Relaxed structures from a DFT study of the aqueous cleavage of the Si-N bond of SiF3-NHSiH3 (a cluster model of silicon nitride) by OH⁻ with N(CH3)4⁺; 3 further explicit waters, its parts already together

They can include metastable forms and fragments. Learned potentials proposed many of the starting structures.

The reactants' complex (4 C, 3 F, 23 H, 2 N, 4 O and 2 Si atoms, singlet), relaxed in B3LYP-D4 in a continuum of water:
38
pbc="F F F"
F 1.481 -1.066 2.529
Si -0.011 -0.46 2.423
F -0.805 -1.636 1.647
F -0.571 -0.647 3.925
N -0.175 1.019 1.788
Si 0.908 2.245 1.344
O -2.728 -1.566 -0.687
C 0.617 -0.19 -1.778
N 1.596 -1.325 -1.795
C 0.912 -2.58 -1.34
C 2.738 -1.014 -0.875
C 2.116 -1.516 -3.188
O -2.253 2.262 3.237
O -4.164 2.461 1.303
O -2.221 1.08 -0.19
H -2.145 -1.985 -0.036
H 0.815 3.431 2.249
H 2.339 1.822 1.348
H 0.623 2.758 -0.027
H -2.588 -0.599 -0.527
H 1.129 0.716 -2.122
H 0.256 -0.056 -0.753
H -0.217 -0.437 -2.444
H 0.529 -2.419 -0.326
H 1.644 -3.396 -1.349
H 0.087 -2.795 -2.029
H 3.452 -1.845 -0.914
H 3.212 -0.084 -1.21
H 2.346 -0.897 0.141
H 1.269 -1.735 -3.849
H 2.825 -2.352 -3.184
H 2.616 -0.592 -3.501
H -1.496 1.843 2.741
H -1.887 3.068 3.631
H -3.515 2.493 2.052
H -4.269 3.382 1.021
H -1.508 1.045 0.499
H -2.957 1.563 0.247

The products' complex (4 C, 3 F, 23 H, 2 N, 4 O and 2 Si atoms, singlet), relaxed in B3LYP-D4 in a continuum of water:
38
pbc="F F F"
F -0.031 -3.699 0.757
Si 1.22 -2.549 0.848
F 2.314 -3.736 0.521
F 2.55 -1.442 0.979
N -1.817 -2.307 -1.599
Si -2.431 -0.973 -2.539
O 0.801 -2.249 2.437
C -1.424 0.705 1.319
N -0.472 1.829 1.038
C -0.277 1.963 -0.442
C -1.031 3.107 1.587
C 0.848 1.542 1.69
O 3.685 0.514 -0.622
O 0.627 -1.672 -0.43
O 1.778 -0.337 -2.494
H -2.403 -2.594 -0.811
H -1.365 -0.538 -3.471
H -3.643 -1.298 -3.341
H -2.771 0.118 -1.598
H -1.578 -3.149 -2.129
H -1.543 0.615 2.405
H -2.385 0.937 0.845
H -1.005 -0.215 0.901
H 0.427 2.783 -0.627
H 0.125 1.02 -0.826
H -1.248 2.18 -0.903
H -0.323 3.917 1.371
H -1.163 2.993 2.669
H -1.994 3.302 1.102
H 1.526 2.378 1.484
H 0.686 1.437 2.769
H 1.251 0.614 1.272
H 1.358 -1.583 2.863
H 3.365 -0.136 0.033
H -0.256 -1.953 -0.802
H 3.105 0.33 -1.393
H 2.123 -1.002 -3.108
H 1.372 -0.857 -1.754

An intermediate (4 C, 3 F, 23 H, 2 N, 4 O and 2 Si atoms, singlet), relaxed in B3LYP-D4 in a continuum of water:
38
pbc="F F F"
F -1.553 1.808 2.885
Si -2.096 1.641 1.256
F -3.361 2.646 1.605
F -2.677 1.507 -0.356
N -2.254 -0.062 1.503
Si -1.898 -0.947 2.939
O 1.814 2.079 1.606
C 1.086 -1.061 0.16
N 0.537 -1.705 -1.078
C -0.416 -2.797 -0.696
C -0.181 -0.673 -1.896
C 1.663 -2.284 -1.879
O 0.062 2.809 -1.874
O -0.706 2.419 0.748
O 2.607 2.171 -1.027
H -2.589 -0.604 0.709
H -2.172 -2.381 2.647
H -0.476 -0.846 3.362
H -2.736 -0.562 4.105
H 2.417 2.124 -0.056
H 1.798 -0.285 -0.139
H 1.585 -1.831 0.761
H 0.254 -0.617 0.717
H -0.804 -3.256 -1.613
H 0.127 -3.537 -0.096
H -1.233 -2.359 -0.113
H -0.995 -0.254 -1.294
H -0.576 -1.158 -2.796
H 0.533 0.113 -2.165
H 2.181 -3.029 -1.263
H 2.347 -1.474 -2.156
H 1.245 -2.755 -2.777
H 1.011 2.637 -1.655
H -0.585 2.533 -0.223
H 0.85 2.169 1.382
H 1.902 1.194 1.99
H 0.021 3.75 -2.1
H 3.265 2.876 -1.123

An intermediate (4 C, 3 F, 23 H, 2 N, 4 O and 2 Si atoms, singlet), relaxed in B3LYP-D4 in a continuum of water:
38
pbc="F F F"
F -2.115 3.252 -0.86
Si -1.76 1.689 -0.515
F -3.394 1.301 -0.498
F -1.658 1.301 1.082
N 0.111 2.313 -0.313
Si 0.529 3.309 1.122
O 0.817 0.58 -2.874
C 0.216 -3.689 1.773
N -0.222 -2.376 1.198
C 0.106 -2.335 -0.264
C 0.488 -1.26 1.905
C -1.702 -2.221 1.38
O 2.329 0.3 -0.781
O -1.39 0.637 -1.685
O 0.939 3.179 -3.018
H 0.359 2.813 -1.189
H -0.622 4.167 1.464
H 1.704 4.14 0.777
H 0.858 2.385 2.225
H 0.191 3.501 -3.542
H -0.032 -3.702 2.841
H -0.312 -4.492 1.247
H 1.299 -3.786 1.63
H -0.415 -3.163 -0.759
H -0.229 -1.375 -0.67
H 1.191 -2.441 -0.38
H 0.155 -0.309 1.477
H 0.234 -1.309 2.97
H 1.566 -1.389 1.761
H -2.005 -1.256 0.958
H -1.927 -2.254 2.452
H -2.205 -3.043 0.857
H 1.823 0.343 -1.658
H 0.827 -0.008 -3.641
H -0.461 0.597 -2.179
H 0.903 2.169 -3.095
H 0.748 1.496 -0.318
H 3.054 0.934 -0.88

An intermediate (4 C, 3 F, 23 H, 2 N, 4 O and 2 Si atoms, singlet), relaxed in B3LYP-D4 in a continuum of water:
38
pbc="F F F"
F 0.879 -0.186 -2.555
Si 0.331 -1.634 -1.995
F 0.333 -2.797 -3.153
F 1.89 -2.06 -1.515
N -1.45 -1.036 -2.937
Si -2.001 0.637 -2.613
O -1.989 -1.847 2.696
C 0.023 0.964 1.425
N 1.335 1.624 1.123
C 1.627 2.658 2.167
C 1.269 2.278 -0.224
C 2.423 0.592 1.122
O -0.435 -1.805 -0.624
O 0.532 -2.554 1.666
O -2.893 -1.375 0.063
H -1.337 -1.176 -3.947
H -3.477 0.695 -2.718
H -1.387 1.492 -3.652
H -1.568 1.054 -1.269
H -2.152 -1.723 -2.645
H 0.086 0.506 2.418
H -0.165 0.196 0.665
H -0.763 1.728 1.405
H 0.822 3.402 2.154
H 2.588 3.131 1.931
H 1.674 2.163 3.144
H 2.233 2.762 -0.422
H 0.464 3.021 -0.211
H 1.067 1.508 -0.975
H 2.195 -0.154 0.353
H 3.375 1.091 0.904
H 2.456 0.121 2.111
H -1.082 -2.13 2.441
H -1.946 -1.555 -0.256
H 0.219 -2.288 0.738
H 0.654 -3.514 1.628
H -3.418 -2.118 -0.27
H -2.415 -1.67 1.827

An intermediate (4 C, 3 F, 23 H, 2 N, 4 O and 2 Si atoms, singlet), relaxed in B3LYP-D4 in a continuum of water:
38
pbc="F F F"
F 0.9 0.852 -0.675
Si 1.484 -0.421 -1.661
F 2.363 -1.364 -2.765
F 0.62 0.263 -2.96
N 2.572 -0.946 -0.31
Si 2.339 -0.451 1.33
O 5.075 0.021 -1.003
C -3.952 1.142 1.256
N -2.584 0.842 0.723
C -1.575 1.717 1.405
C -2.251 -0.597 0.981
C -2.551 1.103 -0.754
O 0.243 -1.567 -1.328
O 2.899 1.055 -2.224
O 0.028 -3.407 0.622
H 0.111 -2.711 -0.082
H 2.746 0.964 1.525
H 3.221 -1.293 2.186
H 0.96 -0.594 1.868
H 2.803 -1.938 -0.39
H -4.675 0.498 0.742
H -4.177 2.198 1.065
H -3.957 0.94 2.334
H -0.586 1.487 0.992
H -1.604 1.509 2.48
H -1.838 2.764 1.211
H -3.006 -1.222 0.49
H -2.259 -0.767 2.064
H -1.26 -0.805 0.566
H -2.81 2.155 -0.924
H -1.541 0.893 -1.119
H -3.283 0.447 -1.239
H 5.546 -0.635 -1.54
H -0.522 -1.497 -1.915
H 2.676 1.902 -1.806
H 4.255 -0.449 -0.67
H 3.806 0.826 -1.896
H -0.215 -2.915 1.42
